Relaxed structures: ZrNiGe

Biaxial strain was applied to ZrNiGe in the (001) plane. Positive strain is tensile. Indices refer to the conventional cell of the ordered crystal (F-43m). The atoms and the rest of the lattice relaxed, so that the only stress is the imposed one.

ZrNiGe (F-43m), relaxed in r2SCAN (VASP):
{"group": "F-43m", "cell": {"a": 5.856}, "sites": [["Ge", "4b", 0, 0, 0.5], ["Ni", "4c", 0.25, 0.25, 0.25], ["Zr", "4a", 0, 0, 0]]}

ZrNiGe (F-43m), relaxed in SG4 (VASP):
{"group": "F-43m", "cell": {"a": 5.821}, "sites": [["Ge", "4b", 0, 0, 0.5], ["Ni", "4c", 0.25, 0.25, 0.25], ["Zr", "4a", 0, 0, 0]]}

ZrNiGe (F-43m), relaxed in LDA (GPAW):
{"group": "F-43m", "cell": {"a": 5.764}, "sites": [["Ge", "4b", 0, 0, 0.5], ["Ni", "4d", 0.25, 0.25, 0.75], ["Zr", "4a", 0, 0, 0]]}

ZrNiGe (F-43m), -1.5% biaxial strain in the (001) plane, relaxed in r2SCAN (VASP):
{"group": "I-4m2", "cell": {"a": 4.079, "c": 5.918}, "sites": [["Ge", "2b", 0, 0, 0.5], ["Ni", "2d", 0, 0.5, 0.75], ["Zr", "2a", 0, 0, 0]]}

ZrNiGe (F-43m), -1.5% biaxial strain in the (001) plane, relaxed in PBEsol (VASP):
{"group": "I-4m2", "cell": {"a": 4.054, "c": 5.885}, "sites": [["Ge", "2b", 0, 0, 0.5], ["Ni", "2d", 0, 0.5, 0.75], ["Zr", "2a", 0, 0, 0]]}

ZrNiGe (F-43m), -1.5% biaxial strain in the (001) plane, relaxed in SG4 (VASP):
{"group": "I-4m2", "cell": {"a": 4.054, "c": 5.884}, "sites": [["Ge", "2b", 0, 0, 0.5], ["Ni", "2d", 0, 0.5, 0.75], ["Zr", "2a", 0, 0, 0]]}

ZrNiGe (F-43m), -1.5% biaxial strain in the (001) plane, relaxed in LDA (GPAW):
{"group": "I-4m2", "cell": {"a": 4.014, "c": 5.827}, "sites": [["Ge", "2b", 0, 0, 0.5], ["Ni", "2d", 0, 0.5, 0.75], ["Zr", "2a", 0, 0, 0]]}

ZrNiGe (F-43m), -1.5% biaxial strain in the (001) plane, relaxed in HSE06 (VASP):
{"group": "I-4m2", "cell": {"a": 4.07, "c": 5.907}, "sites": [["Ge", "2b", 0, 0, 0.5], ["Ni", "2d", 0, 0.5, 0.75], ["Zr", "2a", 0, 0, 0]]}

ZrNiGe (F-43m), +1.5% biaxial strain in the (001) plane, relaxed in r2SCAN (VASP):
{"group": "I-4m2", "cell": {"a": 4.203, "c": 5.8}, "sites": [["Ge", "2b", 0, 0, 0.5], ["Ni", "2d", 0, 0.5, 0.75], ["Zr", "2a", 0, 0, 0]]}

ZrNiGe (F-43m), +1.5% biaxial strain in the (001) plane, relaxed in PBEsol (VASP):
{"group": "I-4m2", "cell": {"a": 4.178, "c": 5.763}, "sites": [["Ge", "2b", 0, 0, 0.5], ["Ni", "2d", 0, 0.5, 0.75], ["Zr", "2a", 0, 0, 0]]}

ZrNiGe (F-43m), +1.5% biaxial strain in the (001) plane, relaxed in SG4 (VASP):
{"group": "I-4m2", "cell": {"a": 4.178, "c": 5.763}, "sites": [["Ge", "2b", 0, 0, 0.5], ["Ni", "2d", 0, 0.5, 0.75], ["Zr", "2a", 0, 0, 0]]}

ZrNiGe (F-43m), +1.5% biaxial strain in the (001) plane, relaxed in LDA (GPAW):
{"group": "I-4m2", "cell": {"a": 4.137, "c": 5.706}, "sites": [["Ge", "2b", 0, 0, 0.5], ["Ni", "2c", 0, 0.5, 0.25], ["Zr", "2a", 0, 0, 0]]}

ZrNiGe (F-43m), +1.5% biaxial strain in the (001) plane, relaxed in HSE06 (VASP):
{"group": "I-4m2", "cell": {"a": 4.194, "c": 5.786}, "sites": [["Ge", "2b", 0, 0, 0.5], ["Ni", "2d", 0, 0.5, 0.75], ["Zr", "2a", 0, 0, 0]]}

ZrNiGe (F-43m), +3% biaxial strain in the (001) plane, relaxed in r2SCAN (VASP):
{"group": "I-4m2", "cell": {"a": 4.265, "c": 5.749}, "sites": [["Ge", "2b", 0, 0, 0.5], ["Ni", "2d", 0, 0.5, 0.75], ["Zr", "2a", 0, 0, 0]]}

ZrNiGe (F-43m), +3% biaxial strain in the (001) plane, relaxed in PBEsol (VASP):
{"group": "I-4m2", "cell": {"a": 4.239, "c": 5.711}, "sites": [["Ge", "2b", 0, 0, 0.5], ["Ni", "2c", 0, 0.5, 0.25], ["Zr", "2a", 0, 0, 0]]}

ZrNiGe (F-43m), +3% biaxial strain in the (001) plane, relaxed in SG4 (VASP):
{"group": "I-4m2", "cell": {"a": 4.239, "c": 5.712}, "sites": [["Ge", "2b", 0, 0, 0.5], ["Ni", "2d", 0, 0.5, 0.75], ["Zr", "2a", 0, 0, 0]]}

ZrNiGe (F-43m), +3% biaxial strain in the (001) plane, relaxed in LDA (GPAW):
{"group": "I-4m2", "cell": {"a": 4.198, "c": 5.655}, "sites": [["Ge", "2b", 0, 0, 0.5], ["Ni", "2c", 0, 0.5, 0.25], ["Zr", "2a", 0, 0, 0]]}

ZrNiGe (F-43m), +3% biaxial strain in the (001) plane, relaxed in HSE06 (VASP):
{"group": "I-4m2", "cell": {"a": 4.256, "c": 5.734}, "sites": [["Ge", "2b", 0, 0, 0.5], ["Ni", "2c", 0, 0.5, 0.25], ["Zr", "2a", 0, 0, 0]]}

ZrNiGe (F-43m), +3% biaxial strain in the (001) plane, other dimensions held, relaxed in r2SCAN (VASP):
{"group": "I-4m2", "cell": {"a": 4.265, "c": 5.856}, "sites": [["Ge", "2b", 0, 0, 0.5], ["Ni", "2d", 0, 0.5, 0.75], ["Zr", "2a", 0, 0, 0]]}

ZrNiGe (F-43m), +3% biaxial strain in the (001) plane, other dimensions held, relaxed in PBEsol (VASP):
{"group": "I-4m2", "cell": {"a": 4.239, "c": 5.821}, "sites": [["Ge", "2b", 0, 0, 0.5], ["Ni", "2c", 0, 0.5, 0.25], ["Zr", "2a", 0, 0, 0]]}

ZrNiGe (F-43m), +3% biaxial strain in the (001) plane, other dimensions held, relaxed in SG4 (VASP):
{"group": "I-4m2", "cell": {"a": 4.239, "c": 5.821}, "sites": [["Ge", "2b", 0, 0, 0.5], ["Ni", "2d", 0, 0.5, 0.75], ["Zr", "2a", 0, 0, 0]]}

ZrNiGe (F-43m), +3% biaxial strain in the (001) plane, other dimensions held, relaxed in LDA (GPAW):
{"group": "I-4m2", "cell": {"a": 4.198, "c": 5.764}, "sites": [["Ge", "2b", 0, 0, 0.5], ["Ni", "2c", 0, 0.5, 0.25], ["Zr", "2a", 0, 0, 0]]}

ZrNiGe (F-43m), +3% biaxial strain in the (001) plane, other dimensions held, relaxed in HSE06 (VASP):
{"group": "I-4m2", "cell": {"a": 4.256, "c": 5.844}, "sites": [["Ge", "2b", 0, 0, 0.5], ["Ni", "2c", 0, 0.5, 0.25], ["Zr", "2a", 0, 0, 0]]}
